Relaxed crystal structures

Ca2TiSiO6 (Fm-3m), relaxed in r2SCAN+U:
{"group": "Fm-3m", "cell": {"a": 7.416}, "sites": [["Ca", "8c", 0.25, 0.25, 0.25], ["Ti", "4a", 0, 0, 0], ["Si", "4b", 0.5, 0.5, 0.5], ["O", "24e", 0.2606, 0, 0]]}

Y2ZnTiO6 (P21/m), relaxed in r2SCAN+U:
{"group": "P2_1/m", "cell": {"a": 6.267, "b": 3.563, "c": 11.51, "beta": 88.91}, "sites": [["Y", "2e", 0.7492, 0.25, 0.9846], ["Y", "2e", 0.743, 0.25, 0.4812], ["Ti", "2e", 0.0767, 0.25, 0.2533], ["Zn", "2e", 0.4, 0.25, 0.7525], ["O", "2e", 0.7897, 0.25, 0.2704], ["O", "2e", 0.799, 0.25, 0.7639], ["O", "2e", 0.0692, 0.25, 0.0848], ["O", "2e", 0.1082, 0.25, 0.4193], ["O", "2e", 0.4406, 0.25, 0.5899], ["O", "2e", 0.4099, 0.25, 0.9154]]}

Y2CuTiO6 (P21/m), relaxed in r2SCAN+U:
{"group": "P2_1/m", "cell": {"a": 3.574, "b": 11.402, "c": 6.186, "beta": 90.33}, "sites": [["Y", "4f", 0.2494, 0.022, 0.7536], ["Cu", "2e", 0.7056, 0.25, 0.9582], ["Ti", "2e", 0.2744, 0.25, 0.4121], ["O", "2e", 0.3025, 0.25, 0.7043], ["O", "2e", 0.76, 0.25, 0.2855], ["O", "4f", 0.2496, 0.5892, 0.0602], ["O", "4f", 0.2509, 0.0802, 0.3971]]}

Y2ZnTiO6 (Pmmn), relaxed in r2SCAN+U:
{"group": "Pmmn", "origin": 2, "cell": {"a": 3.572, "b": 11.466, "c": 6.256}, "sites": [["Y", "4e", 0.25, 0.5097, 0.2467], ["Zn", "2a", 0.25, 0.25, 0.9158], ["Ti", "2b", 0.25, 0.75, 0.5768], ["O", "2a", 0.25, 0.25, 0.302], ["O", "2b", 0.25, 0.75, 0.2875], ["O", "4e", 0.25, 0.0875, 0.9304], ["O", "4e", 0.25, 0.5808, 0.5947]]}

Ba2TiSiO6 (P21/m), relaxed in r2SCAN+U:
{"group": "P2_1/m", "cell": {"a": 4.588, "b": 5.77, "c": 12.85, "beta": 89.04}, "sites": [["Ba", "2e", 0.2704, 0.25, 0.0843], ["Ba", "2e", 0.7685, 0.25, 0.4115], ["Ti", "2e", 0.6799, 0.25, 0.6772], ["Si", "2e", 0.1623, 0.25, 0.8346], ["O", "2e", 0.8057, 0.25, 0.8159], ["O", "2e", 0.2762, 0.25, 0.7095], ["O", "4f", 0.7384, 0.0066, 0.5962], ["O", "4f", 0.2425, 0.0172, 0.8965]]}

BaTi(BO3)2 (R-3), relaxed in r2SCAN+U:
{"group": "R-3", "cell": {"a": 5.036, "c": 16.488}, "sites": [["Ba", "3a", 0, 0, 0], ["Ti", "3b", 0, 0, 0.5], ["B", "6c", 0, 0, 0.2336], ["O", "18f", 0.2022, -0.1069, 0.2366]]}

BaAl2TiO6 (P1), relaxed in r2SCAN+U:
{"group": "P1", "cell": {"a": 5.491, "b": 5.215, "c": 5.263, "alpha": 95.75, "beta": 105.33, "gamma": 99.29}, "sites": [["Ba", "1a", 0.64, 0.64, 0.64], ["Ti", "1a", 0.2385, 0.1507, 0.8935], ["Al", "1a", 0.8347, 0.2695, 0.1827], ["Al", "1a", 0.095, 0.8404, 0.3235], ["O", "1a", 0.5312, 0.3683, 0.1092], ["O", "1a", 0.0498, 0.528, 0.4132], ["O", "1a", 0.3301, 0.0496, 0.5928], ["O", "1a", 0.8123, 0.9609, 0.2826], ["O", "1a", 0.1846, 0.8504, 1.0273], ["O", "1a", 0.9327, 0.2553, 0.886]]}

Pb2TiVO6 (I4mm), relaxed in PBEsol:
{"group": "I4mm", "cell": {"a": 5.379, "c": 9}, "sites": [["Pb", "4b", 0, 0.5, 0], ["Ti", "2a", 0, 0, 0.2753], ["V", "2a", 0, 0, 0.7764], ["O", "8c", 0.252, 0.252, 0.3302], ["O", "2a", 0, 0, 0.0826], ["O", "2a", 0, 0, 0.5912]]}

CuIn2TiO6 (Pmmn), relaxed in r2SCAN+U:
{"group": "Pmmn", "origin": 2, "cell": {"a": 3.388, "b": 11.968, "c": 5.803}, "sites": [["Cu", "2a", 0.25, 0.25, 0.0714], ["In", "4e", 0.25, 0.5075, 0.7537], ["Ti", "2b", 0.25, 0.75, 0.4237], ["O", "2a", 0.25, 0.25, 0.7205], ["O", "2b", 0.25, 0.75, 0.7285], ["O", "4e", 0.25, 0.0885, 0.0758], ["O", "4e", 0.25, 0.5829, 0.4079]]}

MgIn2TiO6 (Pmmn), relaxed in r2SCAN+U:
{"group": "Pmmn", "origin": 2, "cell": {"a": 3.359, "b": 12.25, "c": 5.788}, "sites": [["Mg", "2a", 0.25, 0.25, 0.0806], ["In", "4e", 0.25, 0.5038, 0.7556], ["Ti", "2b", 0.25, 0.75, 0.4272], ["O", "2a", 0.25, 0.25, 0.7245], ["O", "2b", 0.25, 0.75, 0.7324], ["O", "4e", 0.25, 0.0856, 0.081], ["O", "4e", 0.25, 0.5864, 0.4138]]}

CuIn2TiO6 (Pmma), relaxed in r2SCAN+U:
{"group": "Pmma", "cell": {"a": 12.025, "b": 3.394, "c": 5.777}, "sites": [["In", "2a", 0, 0, 0], ["In", "2d", 0, 0.5, 0.5], ["Ti", "2e", 0.25, 0, 0.6795], ["Cu", "2f", 0.25, 0.5, 0.1727], ["O", "2e", 0.25, 0, 0.9851], ["O", "2f", 0.25, 0.5, 0.5319], ["O", "4i", 0.0851, 0, 0.6629], ["O", "4j", 0.0865, 0.5, 0.1687]]}

CuIn2TiO6 (P1), relaxed in r2SCAN+U:
{"group": "P1", "cell": {"a": 5.732, "b": 5.644, "c": 5.498, "alpha": 57.4, "beta": 57.42, "gamma": 54.06}, "sites": [["In", "1a", 0.358, 0.358, 0.358], ["In", "1a", 0.8514, 0.8742, 0.858], ["Ti", "1a", 0.1327, 0.1557, 0.1481], ["Cu", "1a", 0.6367, 0.6436, 0.654], ["O", "1a", 0.5317, 0.9345, 0.2795], ["O", "1a", 0.2445, 0.5078, 0.9651], ["O", "1a", 0.929, 0.2744, 0.5323], ["O", "1a", 0.4264, 0.0273, 0.7854], ["O", "1a", 0.7789, 0.4161, 0.0323], ["O", "1a", 0.0703, 0.7932, 0.4158]]}
